Relaxed structures from a DFT study of CH3O adsorbed on Si/Ti-terminated C54-TiSi2(131) (axes a < b < c)

They can include metastable forms and reference structures, such as a clean host or a free molecule. Learned potentials proposed many of the starting structures, and made any amorphous part.

A slab (CH3OSi48Ti24), relaxed in rev-vdW-DF2 with the first 36 atoms held:
77
Lattice="11.2998 0 0 -0.3276 9.7828 0 0 0 25" pbc="T T F"
Ti 2.534 0.134 6.02
Si -0.004 1.211 6
Si 8.731 2.317 6.04
Ti 6.192 3.394 6.02
Si 3.653 4.472 6
Si 1.088 5.578 6.04
Ti 9.849 6.655 6.02
Si 7.311 7.733 6
Si 4.746 8.839 6.04
Si 6.667 0.95 6.575
Si 4.103 2.057 6.615
Ti 1.564 3.134 6.596
Si 10.325 4.211 6.575
Si 7.76 5.317 6.615
Ti 5.221 6.395 6.596
Si 2.682 7.472 6.575
Si 0.117 8.578 6.615
Ti 8.879 9.656 6.596
Si 4.083 0.167 8.302
Si 1.518 1.274 8.342
Ti 10.279 2.351 8.322
Si 7.74 3.428 8.302
Si 5.175 4.535 8.342
Ti 2.636 5.612 8.322
Si 0.098 6.689 8.302
Si 8.832 7.796 8.342
Ti 6.294 8.873 8.322
Si 8.189 1.013 8.918
Ti 5.651 2.09 8.898
Si 3.112 3.168 8.878
Si 0.547 4.274 8.918
Ti 9.308 5.351 8.898
Si 6.769 6.428 8.878
Si 4.204 7.535 8.918
Ti 1.666 8.612 8.898
Si 10.427 9.69 8.878
Si 0.518 2.393 10.633
Si 4.172 5.649 10.625
Si 7.832 8.911 10.627
Si 5.598 0.259 10.686
Ti 3.053 1.33 10.673
Si 9.261 3.522 10.683
Ti 6.702 4.591 10.685
Si 1.612 6.791 10.695
Ti 10.362 7.855 10.68
Ti 9.727 1.041 11.184
Si 7.23 2.147 11.176
Ti 2.088 4.311 11.21
Si 10.889 5.411 11.181
Ti 5.758 7.554 11.179
Si 3.252 8.662 11.199
Si 0.956 0.002 11.291
Si 4.607 3.259 11.289
Si 8.272 6.521 11.272
Ti 7.127 0.279 12.886
Si 4.694 1.272 12.893
Si 1.974 2.474 12.946
Ti 10.788 3.553 12.902
Si 8.341 4.543 12.905
Ti 3.151 6.792 12.902
Si 0.69 7.82 12.919
Si 5.623 5.741 12.968
Si 9.294 8.995 12.976
Ti 6.21 3.262 13.439
Ti 9.865 6.525 13.444
Si 11.185 1.065 13.455
Si 8.743 2.104 13.512
Si 3.618 4.3 13.499
Si 1.093 5.39 13.524
Si 7.28 7.566 13.467
Si 4.814 8.569 13.51
Ti 2.542 0.034 13.633
O 2.58 0.227 15.406
C 2.633 0.683 16.727
H 2.946 1.741 16.749
H 1.639 0.596 17.196
H 3.356 0.081 17.304

A slab (CH3OSi48Ti24), relaxed in rev-vdW-DF2 with the first 36 atoms held:
77
Lattice="11.2998 0 0 -0.3276 9.7828 0 0 0 25" pbc="T T F"
Ti 2.534 0.134 6.02
Si -0.004 1.211 6
Si 8.731 2.317 6.04
Ti 6.192 3.394 6.02
Si 3.653 4.472 6
Si 1.088 5.578 6.04
Ti 9.849 6.655 6.02
Si 7.311 7.733 6
Si 4.746 8.839 6.04
Si 6.667 0.95 6.575
Si 4.103 2.057 6.615
Ti 1.564 3.134 6.596
Si 10.325 4.211 6.575
Si 7.76 5.317 6.615
Ti 5.221 6.395 6.596
Si 2.682 7.472 6.575
Si 0.117 8.578 6.615
Ti 8.879 9.656 6.596
Si 4.083 0.167 8.302
Si 1.518 1.274 8.342
Ti 10.279 2.351 8.322
Si 7.74 3.428 8.302
Si 5.175 4.535 8.342
Ti 2.636 5.612 8.322
Si 0.098 6.689 8.302
Si 8.832 7.796 8.342
Ti 6.294 8.873 8.322
Si 8.189 1.013 8.918
Ti 5.651 2.09 8.898
Si 3.112 3.168 8.878
Si 0.547 4.274 8.918
Ti 9.308 5.351 8.898
Si 6.769 6.428 8.878
Si 4.204 7.535 8.918
Ti 1.666 8.612 8.898
Si 10.427 9.69 8.878
Si 0.514 2.388 10.625
Si 4.175 5.65 10.627
Si 7.833 8.915 10.634
Si 5.604 0.261 10.683
Ti 3.044 1.331 10.685
Si 9.254 3.53 10.695
Ti 6.705 4.594 10.68
Si 1.613 6.781 10.686
Ti 10.368 7.851 10.673
Ti 9.731 1.05 11.21
Si 7.231 2.15 11.181
Ti 2.1 4.293 11.179
Si 10.894 5.401 11.199
Ti 5.742 7.563 11.184
Si 3.245 8.669 11.176
Si 4.614 3.26 11.272
Si 8.27 6.524 11.29
Si 0.621 9.781 11.288
Ti 7.131 0.292 12.902
Si 4.684 1.282 12.905
Ti 10.793 3.531 12.902
Si 8.332 4.559 12.92
Ti 3.142 6.801 12.886
Si 0.708 7.793 12.893
Si 9.288 8.996 12.946
Si 1.965 2.48 12.968
Si 5.636 5.734 12.976
Ti 2.552 0.001 13.439
Ti 6.207 3.264 13.444
Si 11.26 1.039 13.499
Si 8.735 2.129 13.524
Si 3.622 4.305 13.467
Si 1.157 5.308 13.51
Si 7.2 7.587 13.455
Si 4.758 8.626 13.512
Ti 9.857 6.556 13.633
O 9.9 6.751 15.405
C 9.969 7.214 16.723
H 10.248 8.282 16.734
H 8.989 7.098 17.216
H 10.723 6.639 17.285

A slab (CH3OSi48Ti24), relaxed in rev-vdW-DF2 with the first 36 atoms held:
77
Lattice="11.2998 0 0 -0.3276 9.7828 0 0 0 25" pbc="T T F"
Ti 2.534 0.134 6.02
Si -0.004 1.211 6
Si 8.731 2.317 6.04
Ti 6.192 3.394 6.02
Si 3.653 4.472 6
Si 1.088 5.578 6.04
Ti 9.849 6.655 6.02
Si 7.311 7.733 6
Si 4.746 8.839 6.04
Si 6.667 0.95 6.575
Si 4.103 2.057 6.615
Ti 1.564 3.134 6.596
Si 10.325 4.211 6.575
Si 7.76 5.317 6.615
Ti 5.221 6.395 6.596
Si 2.682 7.472 6.575
Si 0.117 8.578 6.615
Ti 8.879 9.656 6.596
Si 4.083 0.167 8.302
Si 1.518 1.274 8.342
Ti 10.279 2.351 8.322
Si 7.74 3.428 8.302
Si 5.175 4.535 8.342
Ti 2.636 5.612 8.322
Si 0.098 6.689 8.302
Si 8.832 7.796 8.342
Ti 6.294 8.873 8.322
Si 8.189 1.013 8.918
Ti 5.651 2.09 8.898
Si 3.112 3.168 8.878
Si 0.547 4.274 8.918
Ti 9.308 5.351 8.898
Si 6.769 6.428 8.878
Si 4.204 7.535 8.918
Ti 1.666 8.612 8.898
Si 10.427 9.69 8.878
Si 0.517 2.389 10.627
Si 4.175 5.654 10.633
Si 7.829 8.91 10.625
Si 5.597 0.269 10.695
Ti 3.047 1.333 10.68
Si 9.256 3.52 10.686
Ti 6.71 4.59 10.673
Si 1.619 6.783 10.683
Ti 10.359 7.852 10.685
Ti 9.743 1.032 11.179
Si 7.237 2.14 11.2
Ti 2.084 4.302 11.184
Si 10.888 5.408 11.176
Ti 5.746 7.572 11.21
Si 3.247 8.671 11.181
Si 4.613 3.263 11.29
Si 8.264 6.52 11.289
Si 0.629 9.782 11.272
Ti 7.136 0.27 12.902
Si 4.675 1.298 12.919
Ti 10.785 3.54 12.886
Si 8.351 4.532 12.893
Si 5.631 5.735 12.946
Ti 3.146 6.814 12.902
Si 0.699 7.804 12.905
Si 1.979 2.473 12.976
Si 9.28 9.002 12.968
Ti 2.55 0.003 13.444
Ti 9.867 6.523 13.439
Si -0.035 1.044 13.467
Si 8.799 2.046 13.51
Si 3.543 4.326 13.455
Si 1.101 5.365 13.512
Si 7.275 7.56 13.499
Si 4.75 8.651 13.524
Ti 6.199 3.294 13.633
O 6.239 3.486 15.406
C 6.298 3.941 16.727
H 6.665 4.981 16.752
H 5.295 3.906 17.183
H 6.981 3.304 17.314

A slab (CH3OSi48Ti24), relaxed in rev-vdW-DF2 with the first 36 atoms held:
77
Lattice="11.2998 0 0 -0.3276 9.7828 0 0 0 25" pbc="T T F"
Ti 2.534 0.134 6.02
Si -0.004 1.211 6
Si 8.731 2.317 6.04
Ti 6.192 3.394 6.02
Si 3.653 4.472 6
Si 1.088 5.578 6.04
Ti 9.849 6.655 6.02
Si 7.311 7.733 6
Si 4.746 8.839 6.04
Si 6.667 0.95 6.575
Si 4.103 2.057 6.615
Ti 1.564 3.134 6.596
Si 10.325 4.211 6.575
Si 7.76 5.317 6.615
Ti 5.221 6.395 6.596
Si 2.682 7.472 6.575
Si 0.117 8.578 6.615
Ti 8.879 9.656 6.596
Si 4.083 0.167 8.302
Si 1.518 1.274 8.342
Ti 10.279 2.351 8.322
Si 7.74 3.428 8.302
Si 5.175 4.535 8.342
Ti 2.636 5.612 8.322
Si 0.098 6.689 8.302
Si 8.832 7.796 8.342
Ti 6.294 8.873 8.322
Si 8.189 1.013 8.918
Ti 5.651 2.09 8.898
Si 3.112 3.168 8.878
Si 0.547 4.274 8.918
Ti 9.308 5.351 8.898
Si 6.769 6.428 8.878
Si 4.204 7.535 8.918
Ti 1.666 8.612 8.898
Si 10.427 9.69 8.878
Si 0.502 2.406 10.621
Ti 10.349 7.843 10.635
Si 7.843 8.917 10.623
Si 5.598 0.247 10.689
Ti 3.035 1.331 10.687
Si 9.249 3.52 10.679
Ti 6.689 4.604 10.704
Si 4.163 5.668 10.65
Si 1.645 6.77 10.659
Si 0.923 0.02 11.24
Ti 9.73 1.053 11.2
Si 7.218 2.152 11.193
Ti 2.077 4.302 11.219
Si 10.893 5.402 11.177
Ti 5.77 7.567 11.192
Si 3.248 8.657 11.229
Si 4.592 3.254 11.319
Si 8.28 6.511 11.253
Si 0.58 7.817 12.726
Ti 7.13 0.25 12.881
Si 4.657 1.272 12.858
Ti 10.785 3.535 12.887
Si 8.323 4.542 12.944
Si 1.973 2.474 12.994
Si 5.572 5.718 12.994
Si 9.342 9.028 12.987
Ti 3.113 6.914 13.087
Ti 9.887 6.494 13.425
Si -0.026 1.064 13.512
Si 8.728 2.087 13.5
Ti 6.196 3.257 13.454
Si 3.581 4.339 13.52
Si 1.089 5.378 13.524
Si 7.531 7.505 13.482
Ti 2.172 9.723 13.451
Si 5.314 8.077 13.819
O 2.607 8.307 14.689
C 2.606 8.057 16.09
H 1.88 7.26 16.321
H 3.612 7.728 16.402
H 2.334 8.971 16.64

A slab (CH3OSi48Ti24), relaxed in rev-vdW-DF2 with the first 36 atoms held:
77
Lattice="11.2998 0 0 -0.3276 9.7828 0 0 0 25" pbc="T T F"
Ti 2.534 0.134 6.02
Si -0.004 1.211 6
Si 8.731 2.317 6.04
Ti 6.192 3.394 6.02
Si 3.653 4.472 6
Si 1.088 5.578 6.04
Ti 9.849 6.655 6.02
Si 7.311 7.733 6
Si 4.746 8.839 6.04
Si 6.667 0.95 6.575
Si 4.103 2.057 6.615
Ti 1.564 3.134 6.596
Si 10.325 4.211 6.575
Si 7.76 5.317 6.615
Ti 5.221 6.395 6.596
Si 2.682 7.472 6.575
Si 0.117 8.578 6.615
Ti 8.879 9.656 6.596
Si 4.083 0.167 8.302
Si 1.518 1.274 8.342
Ti 10.279 2.351 8.322
Si 7.74 3.428 8.302
Si 5.175 4.535 8.342
Ti 2.636 5.612 8.322
Si 0.098 6.689 8.302
Si 8.832 7.796 8.342
Ti 6.294 8.873 8.322
Si 8.189 1.013 8.918
Ti 5.651 2.09 8.898
Si 3.112 3.168 8.878
Si 0.547 4.274 8.918
Ti 9.308 5.351 8.898
Si 6.769 6.428 8.878
Si 4.204 7.535 8.918
Ti 1.666 8.612 8.898
Si 10.427 9.69 8.878
Si 0.514 2.388 10.625
Si 4.175 5.65 10.627
Si 7.832 8.915 10.634
Si 5.604 0.261 10.683
Ti 3.044 1.331 10.686
Si 9.254 3.53 10.694
Ti 6.705 4.594 10.68
Si 1.613 6.781 10.686
Ti 10.368 7.851 10.674
Ti 9.731 1.05 11.211
Si 7.231 2.15 11.181
Ti 2.101 4.293 11.179
Si 10.894 5.401 11.199
Ti 5.742 7.563 11.184
Si 3.245 8.669 11.176
Si 4.614 3.26 11.271
Si 8.27 6.524 11.291
Si 0.621 9.781 11.289
Ti 7.13 0.292 12.902
Si 4.683 1.283 12.905
Ti 10.793 3.531 12.902
Si 8.332 4.559 12.919
Ti 3.142 6.801 12.886
Si 0.708 7.793 12.893
Si 9.287 8.996 12.947
Si 1.965 2.48 12.968
Si 5.637 5.734 12.976
Ti 2.552 0.001 13.439
Ti 6.207 3.264 13.444
Si 11.26 1.039 13.5
Si 8.735 2.129 13.524
Si 3.623 4.305 13.466
Si 1.157 5.307 13.51
Si 7.199 7.587 13.456
Si 4.758 8.626 13.512
Ti 9.857 6.555 13.633
O 9.891 6.736 15.407
C 9.939 7.171 16.735
H 10.287 8.217 16.778
H 8.936 7.11 17.189
H 10.633 6.538 17.313
